Relaxed point defects in TaMg2Au3O6 (C2/m)

Each is one defect in a periodic cell, named by the atoms that it adds and removes. Nearby atoms may have rearranged, and its site needn't be the most stable one. Unless it was free, the lattice is the bulk crystal's, which may come from another functional.

Mg in place of one Ta atom (Au36Mg25O72Ta11, charge -2, atomic moments summing to 1 μB), relaxed in r2SCAN:
144
Lattice="1.7937 0 12.3301 7.1798 -9.31 -6.1673 7.1798 9.31 -6.1673" pbc="T T T"
Au 10.77 -3.104 -9.249
Au 10.771 0.002 -9.229
Au 10.769 3.105 -9.248
O 10.739 -3.149 -7.183
O 13.432 -1.485 -7.204
O 10.841 -0.001 -7.168
O 13.431 1.487 -7.205
O 10.737 3.146 -7.181
Ta 9.864 -4.674 -6.181
Mg 7.179 -3.106 -6.166
Mg 12.562 -3.096 -6.18
Mg 9.88 -1.551 -6.163
Ta 7.18 0 -6.167
Ta 12.593 0.004 -6.185
Mg 9.88 1.551 -6.163
Mg 7.18 3.106 -6.168
Mg 12.562 3.099 -6.183
Ta 9.865 4.672 -6.183
Mg 7.183 6.287 -6.166
O 6.213 -4.64 -5.155
O 9.019 -3.148 -5.157
O 11.716 -1.49 -5.154
O 11.717 1.493 -5.156
O 9.017 3.148 -5.156
O 6.21 4.639 -5.153
O 6.271 -7.728 -5.133
O 9.041 -6.104 -5.116
O 6.32 -1.49 -5.147
O 8.901 0 -5.148
O 14.288 -0.001 -5.139
O 6.32 1.492 -5.148
O 9.039 6.103 -5.119
O 6.267 7.722 -5.13
Au 6.283 -7.752 -3.132
Au 8.976 -6.206 -3.065
Au 6.286 -4.654 -3.09
Au 8.981 -3.101 -3.093
Au 6.286 -1.547 -3.076
Au 11.68 -1.548 -3.09
Au 8.979 0 -3.08
Au 6.283 1.546 -3.076
Au 11.676 1.555 -3.09
Au 8.977 3.1 -3.093
Au 6.282 4.655 -3.088
Au 8.971 6.205 -3.066
Au 6.276 7.758 -3.13
Au 14.346 0 -3.041
O 3.713 0 -1.051
O 8.941 -6.157 -1.005
O 6.358 -4.652 -1.02
O 11.732 -4.668 -1.017
O 3.565 -3.166 -1.017
O 8.936 -3.167 -1.024
O 6.252 -1.497 -1.009
O 11.622 -1.505 -1.022
O 9.038 -0.001 -1.017
O 14.333 0.003 -1.038
O 6.252 1.496 -1.01
O 11.622 1.504 -1.022
O 3.566 3.165 -1.017
O 8.934 3.163 -1.023
O 6.356 4.654 -1.02
O 11.731 4.667 -1.015
O 8.94 6.156 -1.003
Mg 8.077 -7.767 -0.002
Ta 8.074 -4.655 0
Mg 5.379 -3.103 0.001
Mg 10.773 -3.102 -0.006
Mg 2.616 -1.513 -0.002
Mg 8.077 -1.546 -0.003
Mg 13.536 -1.507 -0.002
Mg 0 0 0
Ta 5.358 -0.002 0.018
Ta 10.795 0.002 -0.022
Mg 2.617 1.507 -0.003
Mg 8.076 1.546 -0.001
Mg 13.537 1.513 -0.002
Mg 5.38 3.102 0.002
Mg 10.774 3.102 -0.005
Ta 8.078 4.655 -0.004
Mg 8.076 7.767 -0.002
O 7.213 -6.157 0.999
O 4.421 -4.667 1.011
O 9.797 -4.655 1.016
O 7.219 -3.163 1.019
O 12.587 -3.166 1.013
O 4.531 -1.504 1.018
O 9.901 -1.496 1.006
O 1.819 -0.003 1.034
O 7.115 0 1.013
O 12.44 0 1.047
O 4.531 1.505 1.018
O 9.901 1.497 1.005
O 7.217 3.167 1.02
O 12.588 3.166 1.013
O 4.421 4.668 1.013
O 9.795 4.652 1.016
O 7.212 6.156 1
Au 1.806 0 3.038
Au 9.876 -7.757 3.126
Au 7.181 -6.205 3.062
Au 4.486 -4.654 3.082
Au 9.87 -4.655 3.084
Au 7.175 -3.1 3.089
Au 4.476 -1.555 3.086
Au 9.869 -1.546 3.072
Au 7.173 0 3.076
Au 4.472 1.548 3.086
Au 9.867 1.547 3.072
Au 7.171 3.101 3.088
Au 4.486 4.655 3.082
Au 9.867 4.654 3.086
Au 7.177 6.206 3.061
Au 9.87 7.753 3.128
O 9.886 -7.722 5.125
O 7.115 -6.103 5.115
O 9.943 -4.639 5.149
O 9.833 -1.492 5.144
O 1.865 0.001 5.135
O 7.252 0 5.144
O 9.833 1.49 5.143
O 7.112 6.104 5.112
O 9.882 7.727 5.129
O 7.136 -3.148 5.152
O 4.436 -1.494 5.152
O 4.437 1.49 5.15
O 7.134 3.148 5.152
O 9.94 4.64 5.151
Mg 8.97 -6.287 6.161
Ta 6.288 -4.673 6.178
Mg 3.591 -3.099 6.179
Mg 6.273 -1.551 6.159
Ta 3.56 -0.004 6.181
Mg 6.273 1.551 6.159
Mg 3.591 3.096 6.176
Ta 6.289 4.674 6.177
O 5.416 -3.147 7.177
O 2.722 -1.487 7.201
O 5.312 0.001 7.164
O 2.721 1.485 7.2
O 5.414 3.149 7.179
Au 5.384 -3.105 9.244
Au 5.381 -0.002 9.226
Au 5.381 3.104 9.244
